Relaxed structures from a DFT study of S substituting for Si at the Σ11 (113)[1-10] symmetric tilt grain boundary in fluorite CoSi2

They can include metastable forms and reference structures, such as a clean host or a free molecule. Learned potentials proposed many of the starting structures, and made any amorphous part.

A periodic cell (Co60SSi119), relaxed in r2SCAN with the first 26 atoms held:
180
Lattice="9.3966 6.233 0 -5.638 6.233 0 0 0 24.167" pbc="T T T"
Si -1.751 3.025 0.036
Si 1.753 2.995 0.038
Si 3.632 9.229 0.038
Si 0.128 9.258 0.036
Si -3.774 4.719 1.103
Si 3.744 4.719 1.103
Si 0.012 4.784 1.135
Si 1.891 11.017 1.135
Si -1.89 6.442 1.382
Si 5.627 6.442 1.382
Si 0.009 0.153 1.489
Si 1.889 6.386 1.489
Si 1.903 6.186 22.574
Si 3.783 12.419 22.574
Si -1.891 6.326 22.694
Si 5.626 6.326 22.694
Co -0.003 2.228 22.853
Co 1.876 8.461 22.853
Si -3.765 4.527 23.04
Si 3.752 4.527 23.04
Si -0.001 4.692 23.037
Si 1.878 10.925 23.037
Co -3.831 6.83 24.094
Co 3.687 6.83 24.094
Co 0.06 6.886 24.142
Co 7.578 6.886 24.142
Co -1.873 4.109 2.031
Co 5.645 4.109 2.031
Co 1.869 4.044 2.054
Co 3.749 10.278 2.057
Si 1.88 1.765 2.289
Si -0.004 8.032 2.287
Si 3.762 8 2.296
Si 7.517 8.032 2.288
Si -0.013 3.489 3.292
Si 3.767 3.487 3.272
Si 1.866 9.723 3.293
Si 5.648 9.723 3.281
Co -0.003 1.211 3.486
Co -1.878 7.439 3.455
Co 1.871 7.445 3.485
Co 5.647 7.441 3.458
Si 1.872 5.191 4.047
Si -1.881 5.195 4.055
Si 5.64 5.198 4.054
Si 3.757 11.42 4.054
Si -3.755 6.874 4.728
Si -0.012 6.889 4.749
Si 3.762 6.878 4.721
Si 7.514 6.888 4.753
Co 3.759 4.625 5.245
Co -3.754 4.623 5.262
Co -0.011 4.63 5.266
Co 1.874 10.865 5.268
Si -1.882 8.552 5.547
Si -0.006 2.321 5.558
Si 5.654 8.548 5.555
Si 1.862 8.557 5.561
Si 1.879 4.055 6.417
Si 5.628 4.053 6.441
Si 3.758 10.283 6.433
Si -1.882 4.048 6.454
Co 1.878 1.737 6.736
Co 3.759 7.979 6.721
Co -0.024 7.993 6.778
Co 7.528 7.981 6.791
Si -0.004 5.739 7.247
Si 3.748 5.737 7.234
Si -3.756 5.72 7.262
Si 7.513 5.72 7.266
Si 1.877 7.432 7.94
Si 5.625 7.396 7.949
Si 0.019 1.174 7.969
Si -1.899 7.405 7.975
Co 1.878 5.194 8.482
Co 5.604 5.15 8.519
Co 3.758 11.393 8.52
Co -1.87 5.161 8.551
Si 1.883 2.913 8.652
Si 3.759 9.07 8.678
Si -1.853 2.864 8.759
Si -0.065 9.102 8.755
Si -0.023 4.563 9.633
Si -3.682 4.531 9.681
Si 3.809 4.585 9.699
Si 1.79 10.821 9.667
Co 5.633 8.474 10.001
Co 1.867 8.562 9.997
Co 0.122 2.3 10.065
Co -2.028 8.471 10.066
Si 9.287 6.219 10.473
Si 1.831 6.322 10.476
Si 5.653 6.135 10.617
Si -1.796 5.994 10.675
Co 1.88 4.118 10.801
Co 3.765 10.195 10.771
Si 3.753 7.778 10.938
S 1.85 1.256 10.961
Si -0.055 7.936 10.961
Si 7.548 7.941 10.968
Co 7.603 5.632 12.017
Si 0.13 3.348 12.137
Si 3.632 3.317 12.128
Co -3.788 5.482 12.078
Co 3.73 5.641 12.072
Co 0.066 5.683 12.063
Si 5.536 9.399 12.121
Si 1.981 9.479 12.124
Si 1.87 1.483 13.147
Si 3.75 7.718 13.221
Si 7.534 7.748 13.192
Si 0.015 7.784 13.191
Si 5.652 6.039 13.474
Si -1.875 6.053 13.487
Si 1.876 6.108 13.588
Si 3.77 12.324 13.57
Co 0.04 2.199 14.089
Co -1.918 8.387 14.073
Co 1.888 8.443 14.142
Co 5.641 8.354 14.126
Si -3.751 4.433 14.362
Si 0.003 4.488 14.384
Si 3.758 4.466 14.381
Si 1.882 10.72 14.378
Si -1.87 2.757 15.352
Si 1.889 2.759 15.374
Si -0.023 8.992 15.359
Si 3.777 8.989 15.379
Co -1.883 5.037 15.535
Co 5.634 5.035 15.541
Co 1.883 5.039 15.58
Co 3.771 11.27 15.562
Si 0.013 1.061 16.11
Si -1.887 7.288 16.112
Si 1.882 7.293 16.136
Si 5.638 7.278 16.148
Si -3.748 5.592 16.827
Si -0.009 5.605 16.808
Si 3.767 5.592 16.837
Si 7.518 5.601 16.803
Co 1.884 1.614 17.346
Co -0.01 7.853 17.328
Co 7.528 7.852 17.326
Co 3.762 7.847 17.351
Si -1.884 3.925 17.63
Si 1.886 3.918 17.642
Si 5.634 3.926 17.634
Si 3.767 10.154 17.637
Si 0.004 2.191 18.512
Si -1.877 8.418 18.526
Si 1.875 8.423 18.513
Si 5.649 8.417 18.524
Co -3.756 4.484 18.849
Co -0.001 4.501 18.807
Co 1.882 10.735 18.808
Co 3.763 4.483 18.852
Si -3.765 6.741 19.337
Si 0.006 6.746 19.329
Si 3.751 6.741 19.34
Si 7.528 6.746 19.328
Si -1.872 5.055 20.039
Si 1.875 5.054 20.035
Si 5.648 5.055 20.04
Si 3.755 11.288 20.036
Co 0 1.071 20.591
Co -1.876 7.291 20.591
Co 1.877 7.304 20.591
Co 5.643 7.292 20.589
Si 3.764 3.348 20.826
Si -0.006 3.387 20.759
Si 1.872 9.62 20.758
Si 5.644 9.582 20.824
Si 1.952 1.624 21.765
Si -0.08 7.88 21.784
Si 3.831 7.857 21.764
Si 7.439 7.879 21.783
Co 1.85 3.91 22.081
Co -1.854 3.961 22.095
Co 5.663 3.961 22.095
Co 3.729 10.142 22.08

A periodic cell (Co60SSi119), relaxed in r2SCAN with the first 26 atoms held:
180
Lattice="9.3966 6.233 0 -5.638 6.233 0 0 0 24.167" pbc="T T T"
Si -1.751 3.025 0.036
Si 1.753 2.995 0.038
Si 3.632 9.229 0.038
Si 0.128 9.258 0.036
Si -3.774 4.719 1.103
Si 3.744 4.719 1.103
Si 0.012 4.784 1.135
Si 1.891 11.017 1.135
Si -1.89 6.442 1.382
Si 5.627 6.442 1.382
Si 0.009 0.153 1.489
Si 1.889 6.386 1.489
Si 1.903 6.186 22.574
Si 3.783 12.419 22.574
Si -1.891 6.326 22.694
Si 5.626 6.326 22.694
Co -0.003 2.228 22.853
Co 1.876 8.461 22.853
Si -3.765 4.527 23.04
Si 3.752 4.527 23.04
Si -0.001 4.692 23.037
Si 1.878 10.925 23.037
Co -3.831 6.83 24.094
Co 3.687 6.83 24.094
Co 0.06 6.886 24.142
Co 7.578 6.886 24.142
Co -1.873 4.112 2.033
Co 5.644 4.112 2.032
Co 1.87 4.048 2.056
Co 3.749 10.281 2.056
Si 1.883 1.768 2.29
Si -0.001 8.034 2.286
Si 3.761 8.002 2.289
Si 7.516 8.034 2.288
Si -0.012 3.495 3.293
Si 3.769 3.495 3.278
Si 1.866 9.727 3.291
Si 5.647 9.727 3.278
Co -0.002 1.217 3.485
Co -1.874 7.446 3.454
Co 1.876 7.45 3.484
Co 5.64 7.447 3.454
Si 3.757 11.43 4.05
Si -1.878 5.205 4.056
Si 1.876 5.198 4.05
Si 5.637 5.204 4.055
Si -3.752 6.888 4.73
Si -0.007 6.899 4.75
Si 3.762 6.887 4.728
Si 7.51 6.897 4.745
Co -3.756 4.636 5.255
Co -0.003 4.641 5.264
Co 3.757 4.636 5.255
Co 1.876 10.874 5.261
Si 0 2.334 5.558
Si -1.873 8.561 5.55
Si 1.871 8.568 5.556
Si 5.637 8.56 5.551
Si -1.882 4.072 6.447
Si 1.878 4.066 6.435
Si 5.634 4.069 6.442
Si 3.757 10.296 6.428
Co 1.888 1.756 6.739
Co 3.748 7.988 6.736
Co -0.003 8.008 6.77
Co 7.515 8.006 6.763
Si 7.522 5.749 7.247
Si -3.765 5.745 7.252
Si 0.009 5.75 7.251
Si 3.748 5.745 7.25
Si 0.003 1.2 7.951
Si -1.88 7.441 7.979
Si 1.876 7.441 7.973
Si 5.631 7.432 7.952
Co -1.877 5.201 8.516
Co 1.879 5.187 8.51
Co 5.634 5.195 8.501
Co 3.752 11.415 8.498
Si -1.886 2.903 8.739
Si 1.896 2.868 8.683
Si -0.009 9.142 8.746
Si 3.753 9.098 8.679
Si -3.679 4.605 9.686
Si -0.071 4.619 9.667
Si 3.84 4.612 9.703
Si 1.803 10.864 9.679
Co 0.032 2.346 9.995
Co 5.612 8.519 10.007
Co -1.881 8.522 10.066
Co 1.874 8.578 10.053
Si -0.031 0.074 10.471
Si 1.854 6.303 10.486
Si -1.868 6.158 10.612
Si 5.657 6.163 10.603
Co 3.767 10.26 10.748
Co 1.873 4.036 10.767
Si 3.763 7.791 10.948
Si 1.87 1.549 10.952
Si 0.002 7.944 10.997
Si 7.524 7.968 10.961
Co -3.838 5.573 12.034
Co 3.689 5.61 12.04
Co 7.605 5.683 12.006
Si 0.135 3.237 12.124
Si 3.523 3.262 12.124
Co 0.065 5.635 12.069
Si 5.498 9.445 12.116
Si 2.116 9.548 12.124
Si 1.892 1.431 13.211
S 0.033 7.671 13.152
Si 3.73 7.687 13.21
Si 7.537 7.767 13.192
Si -1.946 5.915 13.424
Si 5.65 6.043 13.463
Si 1.934 6.008 13.565
Si 3.75 12.324 13.575
Co 0.037 2.185 14.141
Co -1.804 8.315 14.067
Co 1.825 8.413 14.088
Co 5.615 8.355 14.117
Si -3.782 4.413 14.387
Si 3.801 4.403 14.371
Si 0.001 4.459 14.371
Si 1.862 10.706 14.364
Si -1.883 2.74 15.356
Si 1.936 2.727 15.355
Si 0 9.012 15.419
Si 3.73 8.97 15.36
Co -1.885 5.025 15.519
Co 1.905 5.003 15.548
Co 5.638 5.037 15.546
Co 3.743 11.244 15.559
Si 0.004 1.038 16.133
Si -1.866 7.26 16.13
Si 1.877 7.267 16.115
Si 5.636 7.275 16.143
Si -3.758 5.574 16.818
Si 0.005 5.58 16.794
Si 3.767 5.582 16.834
Si 7.513 5.596 16.815
Co 1.897 1.598 17.328
Co 0.005 7.834 17.338
Co 3.748 7.837 17.331
Co 7.519 7.845 17.335
Si -1.883 3.916 17.626
Si 1.889 3.902 17.634
Si 3.759 10.14 17.636
Si 5.636 3.92 17.651
Si 0.011 2.181 18.508
Si -1.873 8.408 18.526
Si 1.88 8.419 18.517
Si 5.636 8.41 18.52
Co -3.757 4.477 18.842
Co 0.003 4.492 18.802
Co 1.882 10.73 18.816
Co 3.759 4.476 18.851
Si -3.763 6.735 19.33
Si 0.009 6.734 19.337
Si 3.75 6.737 19.333
Si 7.526 6.742 19.333
Si -1.871 5.048 20.036
Si 1.875 5.05 20.036
Si 5.644 5.054 20.046
Si 3.757 11.285 20.037
Co 0.005 1.068 20.588
Co -1.876 7.285 20.589
Co 1.88 7.299 20.592
Co 5.64 7.29 20.588
Si 3.764 3.344 20.826
Si -0.006 3.383 20.756
Si 1.873 9.617 20.763
Si 5.644 9.58 20.822
Si 1.952 1.623 21.764
Si -0.079 7.876 21.782
Si 3.83 7.856 21.764
Si 7.44 7.877 21.778
Co 1.849 3.908 22.081
Co -1.854 3.959 22.094
Co 5.662 3.958 22.097
Co 3.73 10.141 22.081

A slab (Co60SSi119, net moment 1.2 μB), relaxed in r2SCAN with the first 26 atoms held:
180
Lattice="9.3966 6.233 0 -5.638 6.233 0 0 0 36.9" pbc="T T F"
Si 1.898 6.158 16.86
Si 3.777 12.391 16.86
Si -1.894 6.297 16.988
Si 5.623 6.297 16.988
Co -0.006 2.196 17.152
Co 1.874 8.429 17.152
Si -3.769 4.502 17.34
Si 3.748 4.502 17.34
Si -0.004 4.662 17.339
Si 1.875 10.895 17.339
Co -3.834 6.801 18.39
Co 3.683 6.801 18.39
Co 0.057 6.857 18.439
Co 7.574 6.857 18.439
Si -1.757 2.994 18.504
Si 1.75 2.966 18.503
Si 0.123 9.226 18.504
Si 3.63 9.199 18.503
Si -3.775 4.689 19.567
Si 3.742 4.689 19.567
Si 0.009 4.753 19.599
Si 1.889 10.986 19.599
Si -1.894 6.41 19.857
Si 5.624 6.41 19.857
Si 0.006 0.122 19.954
Si 1.886 6.355 19.954
S 2.329 9.521 6.344
Si -0.073 3.216 6.479
Co 7.73 5.414 6.926
Co 0.016 5.48 6.853
Si 7.642 7.789 7.237
Si 1.764 1.736 7.271
Si -0.008 7.68 7.345
Si 3.727 7.959 7.271
Si 1.955 6.136 7.867
Si -1.847 6.068 7.98
Si -5.528 6.193 8.042
Si 5.874 6.151 7.988
Co -1.916 8.346 8.276
Co 5.644 8.354 8.281
Co 1.837 8.462 8.371
Co 0.003 2.171 8.612
Si -3.755 4.376 8.717
Si 3.731 4.362 8.688
Si 0.013 4.415 8.798
Si 1.905 10.646 8.894
Si -1.936 2.714 9.61
Si 1.925 2.749 9.637
Si 3.782 8.945 9.605
Si -0.046 8.952 9.565
Co 1.923 5.035 9.925
Co 5.594 5.001 9.893
Co -1.908 4.988 9.961
Co 3.802 11.203 9.979
Si -1.89 7.265 10.346
Si 1.868 7.291 10.34
Si 5.623 7.274 10.354
Si -0.004 0.977 10.485
Si 0.007 5.584 11.115
Si 7.502 5.571 11.145
Si -3.744 5.566 11.193
Si 3.764 5.575 11.161
Co 1.901 1.595 11.621
Co -0.015 7.833 11.575
Co 3.755 7.822 11.59
Co 7.48 7.809 11.616
Si -1.897 3.859 11.982
Si 1.893 3.888 11.955
Si 5.625 3.875 11.953
Si 3.767 10.094 11.988
Si -0.009 2.163 12.802
Si -1.869 8.394 12.822
Si 1.867 8.392 12.785
Si 5.62 8.391 12.827
Co 0.001 4.47 13.111
Co 1.868 10.7 13.123
Co -3.765 4.446 13.192
Co 3.762 4.454 13.165
Si -3.763 6.713 13.624
Si 0.003 6.723 13.596
Si 3.747 6.718 13.606
Si 7.515 6.715 13.629
Si -1.872 5.028 14.345
Si 1.871 5.031 14.332
Si 5.637 5.025 14.349
Si 3.741 11.259 14.347
Co -0.006 1.049 14.878
Co -1.875 7.264 14.883
Co 1.873 7.28 14.874
Co 5.631 7.261 14.885
Si 3.764 3.316 15.129
Si -0.01 3.359 15.06
Si 5.639 9.543 15.142
Si 1.867 9.586 15.061
Si 1.949 1.596 16.056
Si -0.079 7.848 16.074
Si 3.822 7.827 16.057
Si 7.434 7.849 16.075
Co -1.855 3.929 16.398
Co 1.846 3.881 16.377
Co 5.66 3.928 16.4
Co 3.724 10.112 16.385
Co 1.869 4.016 20.518
Co -1.876 4.078 20.499
Co 5.641 4.079 20.499
Co 3.748 10.249 20.518
Si 1.878 1.738 20.76
Si -0.006 8 20.758
Si 3.758 7.971 20.759
Si 7.511 7.999 20.758
Si -0.013 3.453 21.745
Si 3.764 3.459 21.744
Si 1.866 9.687 21.745
Si 5.643 9.692 21.745
Co -0.004 1.18 21.95
Co -1.882 7.415 21.93
Co 1.876 7.413 21.95
Co 5.636 7.415 21.93
Si -1.888 5.171 22.52
Si 1.877 5.164 22.509
Si 5.63 5.171 22.52
Si 3.756 11.397 22.509
Si -3.758 6.849 23.203
Si 3.76 6.849 23.203
Si -0.007 6.862 23.22
Si 7.511 6.861 23.221
Co -3.765 4.593 23.724
Co -0.001 4.602 23.704
Co 3.752 4.593 23.724
Co 1.878 10.835 23.704
Si -0.01 2.302 24.013
Si -1.891 8.521 24.03
Si 1.869 8.535 24.013
Si 5.626 8.521 24.03
Si -1.874 4.028 24.89
Si 1.869 4.01 24.887
Si 5.643 4.028 24.89
Si 3.748 10.243 24.887
Co 1.843 1.705 25.224
Co 3.723 7.938 25.224
Co 0.012 7.976 25.238
Co 7.529 7.976 25.238
Si -3.77 5.705 25.711
Si 0.033 5.729 25.675
Si 3.747 5.705 25.711
Si 7.55 5.729 25.675
Si -1.886 7.408 26.418
Si 5.631 7.408 26.418
Si -0.024 1.167 26.505
Si 1.855 7.4 26.505
Co 1.842 5.126 26.946
Co -1.815 5.177 26.904
Co 5.702 5.177 26.904
Co 3.721 11.359 26.947
Si 1.808 2.824 27.175
Si -1.876 2.875 27.232
Si 0.003 9.108 27.232
Si 3.687 9.057 27.175
Si -3.681 4.613 28.012
Si 3.836 4.613 28.012
Si -0.068 4.551 28.167
Si 1.812 10.784 28.167
Co -1.944 8.599 28.337
Co 5.573 8.6 28.337
Co -0.043 2.299 28.575
Co 1.836 8.532 28.575
Si 0.01 0.061 28.933
Si -1.862 6.331 28.938
Si 1.89 6.294 28.933
Si 5.655 6.331 28.938
Co 1.912 3.968 29.229
Co 3.792 10.201 29.23
Si 1.911 1.695 29.65
Si 3.79 7.928 29.65
Si -0.124 8.047 29.569
Si 7.393 8.047 29.569
Co -3.761 5.688 29.964
Co 3.756 5.688 29.964
Si 3.922 3.505 30.415
Si 5.802 9.738 30.415

A slab (Co60SSi119, net moment 1.2 μB), relaxed in r2SCAN with the first 26 atoms held:
180
Lattice="9.3966 6.233 0 -5.638 6.233 0 0 0 36.9" pbc="T T F"
Si 1.898 6.158 16.86
Si 3.777 12.391 16.86
Si -1.894 6.297 16.988
Si 5.623 6.297 16.988
Co -0.006 2.196 17.152
Co 1.874 8.429 17.152
Si -3.769 4.502 17.34
Si 3.748 4.502 17.34
Si -0.004 4.662 17.339
Si 1.875 10.895 17.339
Co -3.834 6.801 18.39
Co 3.683 6.801 18.39
Co 0.057 6.857 18.439
Co 7.574 6.857 18.439
Si -1.757 2.994 18.504
Si 1.75 2.966 18.503
Si 0.123 9.226 18.504
Si 3.63 9.199 18.503
Si -3.775 4.689 19.567
Si 3.742 4.689 19.567
Si 0.009 4.753 19.599
Si 1.889 10.986 19.599
Si -1.894 6.41 19.857
Si 5.624 6.41 19.857
Si 0.006 0.122 19.954
Si 1.886 6.355 19.954
S 1.338 9.522 6.298
Si -0.119 3.275 6.481
Co -0.049 5.569 6.829
Co 7.475 5.356 6.931
Si 7.595 7.764 7.223
Si -0.006 7.898 7.183
Si 1.756 1.748 7.281
Si 3.789 7.642 7.413
Si 1.798 6.166 7.94
Si -1.873 6.127 7.986
Si 5.695 6.104 8.028
Si 3.751 12.401 8.007
Co -1.927 8.394 8.277
Co 5.644 8.351 8.311
Co 1.938 8.47 8.304
Co -0.028 2.163 8.562
Si -3.783 4.378 8.714
Si 3.756 4.407 8.717
Si -0.025 4.422 8.769
Si 1.919 10.648 8.921
Si -0.023 8.934 9.55
Si -1.931 2.724 9.62
Si 1.888 2.743 9.631
Si 3.788 8.965 9.603
Co -1.935 5.006 9.938
Co 1.893 5.034 9.91
Co 5.62 4.963 9.956
Co 3.798 11.224 9.998
Si -1.895 7.287 10.336
Si 1.883 7.303 10.332
Si 5.636 7.259 10.376
Si 0.003 1.002 10.466
Si -0.016 5.571 11.109
Si -3.751 5.58 11.199
Si 3.751 5.564 11.15
Si 7.511 5.578 11.168
Co 1.903 1.605 11.624
Co -0.005 7.817 11.556
Co 3.757 7.819 11.589
Co 7.489 7.818 11.618
Si -1.897 3.871 11.971
Si 1.889 3.892 11.951
Si 5.629 3.856 11.978
Si 3.768 10.092 11.993
Si -0.007 2.164 12.802
Si -1.861 8.393 12.813
Si 1.869 8.388 12.785
Si 5.624 8.39 12.826
Co -0.002 4.472 13.108
Co 1.876 10.693 13.138
Co -3.761 4.448 13.191
Co 3.759 4.452 13.168
Si -3.762 6.716 13.621
Si 0.006 6.723 13.59
Si 3.747 6.717 13.605
Si 7.518 6.714 13.629
Si -1.87 5.028 14.347
Si 1.869 5.029 14.331
Si 5.639 5.026 14.349
Si 3.748 11.261 14.352
Co -0.003 1.049 14.879
Co -1.872 7.265 14.878
Co 1.872 7.278 14.874
Co 5.632 7.261 14.884
Si 3.763 3.315 15.131
Si -0.009 3.36 15.059
Si 5.64 9.543 15.141
Si 1.87 9.581 15.068
Si 1.95 1.596 16.054
Si -0.079 7.848 16.074
Si 3.821 7.826 16.055
Si 7.435 7.849 16.074
Co -1.855 3.929 16.398
Co 1.846 3.881 16.377
Co 5.659 3.928 16.4
Co 3.725 10.111 16.387
Co 1.868 4.016 20.518
Co -1.876 4.078 20.499
Co 5.64 4.078 20.499
Co 3.748 10.249 20.518
Si 1.879 1.738 20.76
Si -0.006 7.999 20.758
Si 3.758 7.971 20.758
Si 7.512 8 20.758
Si -0.013 3.453 21.745
Si 3.764 3.459 21.744
Si 1.866 9.686 21.745
Si 5.644 9.692 21.745
Co -0.003 1.18 21.95
Co -1.881 7.414 21.931
Co 1.876 7.413 21.95
Co 5.636 7.415 21.93
Si -1.887 5.171 22.521
Si 1.877 5.164 22.509
Si 5.63 5.171 22.52
Si 3.757 11.396 22.509
Si -3.757 6.848 23.203
Si 3.76 6.848 23.203
Si -0.006 6.861 23.22
Si 7.511 6.861 23.22
Co -3.765 4.593 23.724
Co -0.001 4.601 23.704
Co 3.753 4.593 23.724
Co 1.878 10.834 23.704
Si -0.01 2.301 24.013
Si -1.891 8.521 24.03
Si 1.87 8.535 24.013
Si 5.626 8.521 24.03
Si -1.874 4.027 24.89
Si 1.869 4.009 24.887
Si 5.643 4.027 24.89
Si 3.748 10.242 24.887
Co 1.844 1.704 25.224
Co 3.723 7.937 25.224
Co 0.012 7.976 25.238
Co 7.529 7.976 25.238
Si -3.77 5.705 25.711
Si 0.033 5.728 25.675
Si 3.747 5.705 25.711
Si 7.55 5.728 25.675
Si -1.886 7.407 26.418
Si 5.632 7.407 26.418
Si -0.024 1.167 26.505
Si 1.856 7.4 26.505
Co 1.842 5.125 26.946
Co -1.815 5.177 26.904
Co 5.702 5.176 26.904
Co 3.721 11.358 26.946
Si 1.809 2.824 27.175
Si -1.876 2.875 27.232
Si 0.004 9.108 27.232
Si 3.688 9.057 27.175
Si -3.681 4.612 28.012
Si 3.836 4.612 28.012
Si -0.067 4.55 28.167
Si 1.812 10.784 28.167
Co -1.944 8.599 28.338
Co 5.573 8.599 28.337
Co -0.042 2.299 28.575
Co 1.837 8.532 28.575
Si 0.011 0.06 28.933
Si -1.862 6.331 28.938
Si 1.89 6.293 28.933
Si 5.656 6.33 28.938
Co 1.913 3.967 29.229
Co 3.792 10.2 29.23
Si 3.791 7.927 29.65
Si -0.124 8.046 29.569
Si 7.394 8.046 29.569
Si 1.911 1.694 29.65
Co -3.761 5.687 29.964
Co 3.756 5.687 29.964
Si 3.923 3.505 30.415
Si 5.802 9.737 30.415

A slab (Co60SSi119, net moment 0.3 μB), relaxed in r2SCAN with the first 26 atoms held:
180
Lattice="9.3966 6.233 0 -5.638 6.233 0 0 0 36.9" pbc="T T F"
Si 1.898 6.158 16.86
Si 3.777 12.391 16.86
Si -1.894 6.297 16.988
Si 5.623 6.297 16.988
Co -0.006 2.196 17.152
Co 1.874 8.429 17.152
Si -3.769 4.502 17.34
Si 3.748 4.502 17.34
Si -0.004 4.662 17.339
Si 1.875 10.895 17.339
Co -3.834 6.801 18.39
Co 3.683 6.801 18.39
Co 0.057 6.857 18.439
Co 7.574 6.857 18.439
Si -1.757 2.994 18.504
Si 1.75 2.966 18.503
Si 0.123 9.226 18.504
Si 3.63 9.199 18.503
Si -3.775 4.689 19.567
Si 3.742 4.689 19.567
Si 0.009 4.753 19.599
Si 1.889 10.986 19.599
Si -1.894 6.41 19.857
Si 5.624 6.41 19.857
Si 0.006 0.122 19.954
Si 1.886 6.355 19.954
Si 1.984 9.595 6.426
Si 0.092 4.039 6.563
S 0.116 8.32 6.574
Co 7.556 5.581 6.882
Co 0.054 6.17 7.17
Si 2.013 1.672 7.308
Si 7.5 7.822 7.3
Si 3.627 7.919 7.27
Si 2.146 6.014 7.944
Si -2.005 6.031 8.02
Si 5.71 6.139 8.009
Si 3.761 12.44 7.981
Co 0.092 2.323 8.178
Co -1.59 8.324 8.154
Co 5.56 8.405 8.308
Co 1.603 8.264 8.361
Si -3.763 4.424 8.731
Si 3.776 4.361 8.737
Si 1.862 10.612 8.777
Si 0.018 4.541 8.904
Si -1.885 2.741 9.547
Si 1.962 2.731 9.575
Si 3.649 8.942 9.568
Si -0.018 8.976 9.732
Co 5.616 4.992 9.947
Co 3.75 11.239 9.913
Co -1.905 4.986 10.012
Co 1.948 4.962 10.005
Si -0.001 1.064 10.319
Si 1.865 7.232 10.409
Si -1.865 7.265 10.356
Si 5.621 7.286 10.35
Si 7.511 5.576 11.125
Si -3.792 5.55 11.17
Si 0.018 5.567 11.186
Si 3.785 5.576 11.197
Co 1.882 1.594 11.54
Co 7.52 7.828 11.543
Co -0.023 7.812 11.635
Co 3.752 7.842 11.576
Si -1.893 3.858 11.998
Si 1.885 3.859 12.002
Si 5.627 3.875 12.001
Si 3.77 10.116 11.954
Si 0.001 2.152 12.778
Si -1.899 8.385 12.825
Si 1.875 8.394 12.801
Si 5.638 8.39 12.792
Co -0.003 4.451 13.149
Co 1.884 10.705 13.12
Co -3.767 4.447 13.185
Co 3.758 4.447 13.192
Si -3.769 6.72 13.583
Si -0.001 6.708 13.639
Si 3.752 6.724 13.6
Si 7.523 6.729 13.584
Si 3.746 11.263 14.342
Si -1.882 5.026 14.355
Si 1.873 5.029 14.356
Si 5.648 5.032 14.356
Co 0 1.045 14.865
Co -1.892 7.263 14.883
Co 1.877 7.281 14.878
Co 5.642 7.265 14.866
Si -0.008 3.343 15.075
Si 3.76 3.31 15.143
Si 5.639 9.543 15.137
Si 1.871 9.589 15.064
Si 3.829 7.828 16.05
Si 1.941 1.593 16.058
Si -0.084 7.849 16.072
Si 7.44 7.847 16.063
Co -1.858 3.927 16.402
Co 1.846 3.879 16.389
Co 5.661 3.928 16.399
Co 3.726 10.112 16.383
Co 1.869 4.015 20.518
Co -1.877 4.078 20.499
Co 5.641 4.078 20.499
Co 3.748 10.249 20.518
Si 1.878 1.737 20.759
Si -0.006 7.999 20.758
Si 3.758 7.971 20.759
Si 7.511 8 20.757
Si -0.013 3.453 21.746
Si 3.764 3.459 21.744
Si 1.866 9.686 21.746
Si 5.643 9.692 21.744
Co -0.004 1.18 21.95
Co -1.881 7.415 21.93
Co 1.876 7.413 21.95
Co 5.636 7.414 21.931
Si -1.888 5.171 22.521
Si 1.877 5.163 22.509
Si 5.63 5.171 22.521
Si 3.756 11.397 22.509
Si -3.758 6.849 23.203
Si 3.76 6.848 23.203
Si -0.006 6.861 23.221
Si 7.511 6.861 23.221
Co -3.765 4.593 23.724
Co -0.001 4.601 23.704
Co 3.752 4.593 23.724
Co 1.878 10.835 23.704
Si -0.01 2.302 24.013
Si -1.891 8.521 24.03
Si 1.87 8.535 24.013
Si 5.626 8.521 24.03
Si -1.874 4.027 24.89
Si 1.869 4.009 24.887
Si 5.643 4.027 24.89
Si 3.748 10.242 24.887
Co 1.843 1.704 25.225
Co 3.723 7.938 25.225
Co 0.012 7.976 25.238
Co 7.529 7.976 25.239
Si -3.77 5.705 25.711
Si 0.033 5.728 25.675
Si 3.747 5.705 25.711
Si 7.55 5.728 25.675
Si -1.886 7.408 26.418
Si 5.631 7.407 26.418
Si -0.024 1.167 26.505
Si 1.855 7.4 26.505
Co 1.842 5.125 26.947
Co -1.815 5.177 26.904
Co 5.702 5.177 26.904
Co 3.721 11.359 26.947
Si 1.808 2.824 27.176
Si -1.876 2.875 27.232
Si 0.004 9.108 27.232
Si 3.687 9.057 27.176
Si -3.681 4.613 28.012
Si 3.836 4.613 28.013
Si -0.067 4.551 28.166
Si 1.812 10.784 28.167
Co -1.944 8.599 28.337
Co 5.573 8.599 28.337
Co -0.043 2.299 28.576
Co 1.837 8.532 28.575
Si 0.01 0.06 28.934
Si -1.861 6.331 28.938
Si 1.89 6.294 28.933
Si 5.655 6.331 28.938
Co 1.913 3.967 29.23
Co 3.792 10.201 29.229
Si 1.912 1.694 29.649
Si -0.124 8.046 29.569
Si 7.393 8.046 29.569
Si 3.79 7.928 29.651
Co -3.761 5.687 29.964
Co 3.755 5.688 29.965
Si 3.924 3.505 30.415
Si 5.801 9.737 30.415
